Relaxed structures: AgBi3O4Br2

One point defect at a time was put into AgBi3O4Br2: O vacancy; Br vacancy (20-fold site). The perfect cell has 30 atoms. Its lattice was held, and the atoms relaxed.

AgBi3O4Br2 (Amm2), relaxed in r2SCAN (our DFT code):
{"group": "Amm2", "cell": {"a": 5.549, "b": 5.565, "c": 12.655}, "sites": [["Ag", "2a", 0, 0, 0.9984], ["Bi", "2a", 0, 0, 0.7008], ["Bi", "2b", 0.5, 0, 0.1994], ["Bi", "2b", 0.5, 0, 0.5229], ["Br", "2a", 0, 0, 0.3613], ["Br", "2b", 0.5, 0, 0.8717], ["O", "8f", 0.258, 0.2412, 0.6149]]}

AgBi3O4Br2 (Amm2), relaxed in r2SCAN+D3(BJ) (our DFT code):
{"group": "Amm2", "cell": {"a": 5.528, "b": 5.542, "c": 12.464}, "sites": [["Ag", "2a", 0, 0, 0.9967], ["Bi", "2a", 0, 0, 0.7023], ["Bi", "2b", 0.5, 0, 0.2007], ["Bi", "2b", 0.5, 0, 0.5214], ["Br", "2a", 0, 0, 0.3623], ["Br", "2b", 0.5, 0, 0.8715], ["O", "8f", 0.2576, 0.2417, 0.6148]]}

AgBi3O4Br2 (started in Amm2), relaxed in LDA (CP2K):
{"group": "C2", "cell": {"a": 5.527, "b": 12.165, "c": 5.508, "beta": 90.0}, "sites": [["Ag", "2a", 0, 0.9992, 0], ["Bi", "2a", 0, 0.2935, 0], ["Bi", "2b", 0, 0.4821, 0.5], ["Bi", "2b", 0, 0.7967, 0.5], ["Br", "2a", 0, 0.6386, 0], ["Br", "2b", 0, 0.1286, 0.5], ["O", "4c", 0.2441, 0.3868, 0.2548], ["O", "4c", 0.2443, 0.3868, 0.7453]]}

A neutral O vacancy in AgBi3O4Br2 (Amm2), 30-atom cell, relaxed in r2SCAN (our DFT code):
29
Lattice="5.5487 5.5647 0 5.5487 -2.7823 -6.3275 -5.5487 2.7823 -6.3275" pbc="T T T"
Bi 2.822 2.832 -12.404
O 1.453 1.446 -11.257
O 4.156 4.151 -11.218
Bi 2.83 0.01 -10.166
Bi 0.061 2.672 -10.117
Bi 5.564 2.837 -10.127
Bi 2.76 5.588 -10.138
Br 5.583 0.031 -8.151
Br 0.033 0.057 -8.172
Br 0.019 5.57 -8.085
Br -2.716 2.835 -8.026
Br 2.731 2.801 -8.033
Br 8.466 2.82 -8.004
Ag 0.006 2.823 -6.412
Bi 2.786 0.004 -6.06
Bi 2.81 5.602 -6.083
Ag 4.841 2.058 -5.509
O 4.116 -1.339 -4.878
O 1.433 1.346 -4.896
O -1.402 1.391 -4.93
O 7.038 1.371 -4.904
O 1.449 4.246 -4.914
O 7.002 4.242 -4.863
O -1.408 4.266 -4.895
O 4.146 4.288 -4.913
O 1.464 6.922 -4.906
Bi 0.017 -0.002 -3.806
Bi 2.686 2.827 -3.827
Ag 0.01 -0.001 -0.069

A neutral O vacancy in AgBi3O4Br2 (Amm2), 30-atom cell, relaxed in PBEsol (our DFT code):
29
Lattice="5.5195 5.5361 0 5.5195 -2.768 -6.1722 -5.5195 2.768 -6.1722" pbc="T T T"
Bi 2.798 2.814 -12.136
O 1.437 1.431 -10.988
O 4.13 4.136 -10.946
Bi 2.81 0.007 -9.887
Bi 2.743 5.566 -9.859
Bi 0.058 2.666 -9.814
Bi 5.533 2.82 -9.842
Br 0.04 0.047 -7.97
Br 5.55 0.025 -7.946
Br 0.019 5.536 -7.885
Br -2.689 2.824 -7.838
Br 2.71 2.785 -7.833
Br 8.442 2.807 -7.813
Ag 0.006 2.812 -6.261
Bi 2.793 5.566 -5.974
Bi 2.789 0.021 -5.943
Ag 4.811 2.041 -5.358
O 4.111 -1.341 -4.763
O -1.387 1.383 -4.823
O 1.417 1.36 -4.789
O 6.974 1.38 -4.797
O -1.388 4.231 -4.787
O 1.434 4.221 -4.798
O 4.138 4.24 -4.807
O 6.967 4.223 -4.76
O 1.439 6.9 -4.806
Bi 0.023 -0.002 -3.68
Bi 2.678 2.813 -3.689
Ag -0.003 0.002 -0.067

A neutral O vacancy in AgBi3O4Br2 (Amm2), 30-atom cell, relaxed in r2SCAN+D3(BJ) (our DFT code):
29
Lattice="5.5275 5.5417 0 5.5275 -2.7708 -6.2321 -5.5275 2.7708 -6.2321" pbc="T T T"
Bi 2.814 2.818 -12.233
O 1.445 1.444 -11.084
O 4.144 4.136 -11.047
Bi 2.815 0.012 -9.993
Bi 0.052 2.68 -9.957
Bi 5.546 2.822 -9.952
Bi 2.754 5.565 -9.971
Br 5.562 0.027 -8.01
Br 0.037 0.056 -8.017
Br 0.018 5.543 -7.958
Br -2.717 2.823 -7.907
Br 2.739 2.792 -7.908
Br 8.41 2.805 -7.882
Ag 0.007 2.81 -6.331
Bi 2.769 -0.003 -5.991
Bi 2.798 5.581 -6.009
Ag 4.825 2.054 -5.463
O -1.397 1.386 -4.853
O 4.102 -1.338 -4.81
O 1.425 1.341 -4.828
O 7.011 1.371 -4.835
O -1.398 4.243 -4.819
O 1.444 4.226 -4.839
O 6.97 4.218 -4.799
O 4.134 4.267 -4.846
O 1.455 6.899 -4.831
Bi 2.689 2.81 -3.759
Bi 0.017 -0.002 -3.735
Ag 0.015 0.003 -0.083

A neutral O vacancy in AgBi3O4Br2 (Amm2), 30-atom cell, relaxed in LDA (CP2K):
29
Lattice="5.508 5.5267 0 5.508 -2.7633 -6.0825 -5.508 2.7633 -6.0825" pbc="T T T"
Bi 2.787 2.81 -11.983
O 1.424 1.427 -10.836
O 4.125 4.131 -10.797
Bi 2.799 0.006 -9.731
Bi 5.522 2.811 -9.674
Bi 2.734 5.558 -9.711
Bi 0.046 2.669 -9.645
Br 5.538 0.032 -7.82
Br 0.043 0.053 -7.838
Br 0.019 5.526 -7.765
Br -2.69 2.82 -7.721
Br 2.722 2.784 -7.713
Br 8.412 2.801 -7.693
Ag 0.004 2.804 -6.13
Bi 2.792 0.032 -5.874
Bi 2.789 5.551 -5.913
Ag 4.821 2.054 -5.289
O -1.382 1.382 -4.76
O 4.145 4.219 -4.754
O 1.425 6.895 -4.75
O 4.115 -1.352 -4.71
O 1.396 1.367 -4.738
O 6.944 1.389 -4.742
O -1.378 4.213 -4.73
O 1.428 4.204 -4.743
O 6.95 4.215 -4.704
Bi 0.024 -0.007 -3.607
Bi 2.681 2.796 -3.629
Ag 0.004 0.004 -0.03

A neutral Br vacancy (20-fold site) in AgBi3O4Br2 (Amm2), 30-atom cell, relaxed in r2SCAN (our DFT code):
29
Lattice="5.5487 5.5647 0 5.5487 -2.7823 -6.3275 -5.5487 2.7823 -6.3275" pbc="T T T"
Bi 2.774 2.782 -12.377
O 1.427 1.425 -11.239
O 4.122 4.139 -11.239
Bi 2.757 0.001 -10.153
Bi 2.792 5.564 -10.153
Bi 0.01 2.759 -10.126
Bi 5.539 2.806 -10.126
Br 5.516 0.015 -8.077
Br 0.033 5.55 -8.077
Br -2.713 2.758 -7.936
Br 2.774 2.782 -7.933
Br 8.262 2.807 -7.936
Ag 0.003 2.801 -6.339
Ag 5.545 2.763 -6.339
Bi 2.775 0.008 -6.023
Bi 2.774 5.557 -6.023
O 4.124 -1.35 -4.901
O -1.431 1.341 -4.859
O 1.422 1.354 -4.865
O 4.126 4.21 -4.865
O 6.979 4.224 -4.859
O 1.425 6.914 -4.901
O 4.111 1.332 -4.85
O 6.991 1.333 -4.85
O -1.442 4.232 -4.85
O 1.437 4.233 -4.85
Bi 0 0 -3.766
Bi 2.774 2.782 -3.789
Ag 0 0 -0.097

A neutral Br vacancy (20-fold site) in AgBi3O4Br2 (Amm2), 30-atom cell, relaxed in PBEsol (our DFT code):
29
Lattice="5.5195 5.5361 0 5.5195 -2.768 -6.1722 -5.5195 2.768 -6.1722" pbc="T T T"
Bi 2.76 2.768 -12.103
O 1.412 1.412 -10.951
O 4.108 4.124 -10.951
Bi 2.759 0 -9.868
Bi 2.76 5.536 -9.868
Bi 0.008 2.759 -9.826
Bi 5.511 2.777 -9.826
Br 5.494 0.013 -7.873
Br 0.026 5.523 -7.873
Br -2.726 2.749 -7.744
Br 2.76 2.768 -7.733
Br 8.246 2.787 -7.744
Ag 5.513 2.747 -6.213
Ag 0.007 2.789 -6.213
Bi 2.772 0.004 -5.913
Bi 2.747 5.532 -5.913
O 4.113 -1.353 -4.77
O -1.409 1.35 -4.764
O 1.408 1.354 -4.766
O 4.111 4.182 -4.766
O 6.928 4.186 -4.764
O 1.406 6.889 -4.77
O 4.108 1.337 -4.74
O 6.934 1.34 -4.741
O -1.414 4.196 -4.741
O 1.411 4.199 -4.74
Bi 2.76 2.768 -3.668
Bi 0 0 -3.644
Ag 0 0 -0.09

A neutral Br vacancy (20-fold site) in AgBi3O4Br2 (Amm2), 30-atom cell, relaxed in r2SCAN+D3(BJ) (our DFT code):
29
Lattice="5.5275 5.5417 0 5.5275 -2.7708 -6.2321 -5.5275 2.7708 -6.2321" pbc="T T T"
Bi 2.764 2.771 -12.203
O 1.415 1.415 -11.068
O 4.113 4.126 -11.068
Bi 2.742 0.002 -9.979
Bi 0.007 2.747 -9.953
Bi 5.521 2.794 -9.953
Bi 2.786 5.539 -9.979
Br 5.494 0.019 -7.944
Br 0.033 5.523 -7.944
Br -2.715 2.753 -7.819
Br 2.764 2.771 -7.813
Br 8.243 2.789 -7.819
Ag 0 2.778 -6.267
Ag 5.528 2.764 -6.267
Bi 2.755 0.005 -5.954
Bi 2.772 5.537 -5.954
O 4.108 -1.346 -4.831
O -1.423 1.342 -4.782
O 4.094 1.327 -4.784
O 6.963 1.331 -4.773
O 1.412 1.352 -4.794
O -1.436 4.211 -4.773
O 1.434 4.215 -4.784
O 4.116 4.19 -4.794
O 6.951 4.2 -4.782
O 1.42 6.888 -4.831
Bi 0 0 -3.689
Bi 2.764 2.771 -3.716
Ag 0 0 -0.117

A neutral Br vacancy (20-fold site) in AgBi3O4Br2 (Amm2), 30-atom cell, relaxed in LDA (CP2K):
29
Lattice="5.508 5.5267 0 5.508 -2.7633 -6.0825 -5.508 2.7633 -6.0825" pbc="T T T"
Bi 2.754 2.763 -11.949
O 1.396 1.4 -10.808
O 4.112 4.127 -10.808
Bi 2.745 0 -9.711
Bi 0.006 2.75 -9.657
Bi 5.502 2.777 -9.657
Bi 2.763 5.526 -9.711
Br 5.477 0.027 -7.761
Br 0.031 5.5 -7.761
Br -2.731 2.753 -7.633
Br 2.754 2.763 -7.627
Br 8.239 2.774 -7.633
Ag 5.505 2.744 -6.074
Ag 0.003 2.783 -6.074
Bi 2.757 0.002 -5.852
Bi 2.751 5.524 -5.852
O 4.114 -1.359 -4.719
O 4.1 1.337 -4.686
O 6.917 1.341 -4.681
O -1.398 1.354 -4.704
O 1.395 1.362 -4.71
O -1.409 4.186 -4.681
O 1.408 4.19 -4.686
O 4.113 4.165 -4.71
O 6.906 4.173 -4.704
O 1.394 6.885 -4.719
Bi 0 0 -3.562
Bi 2.754 2.763 -3.602
Ag 0 0 -0.057
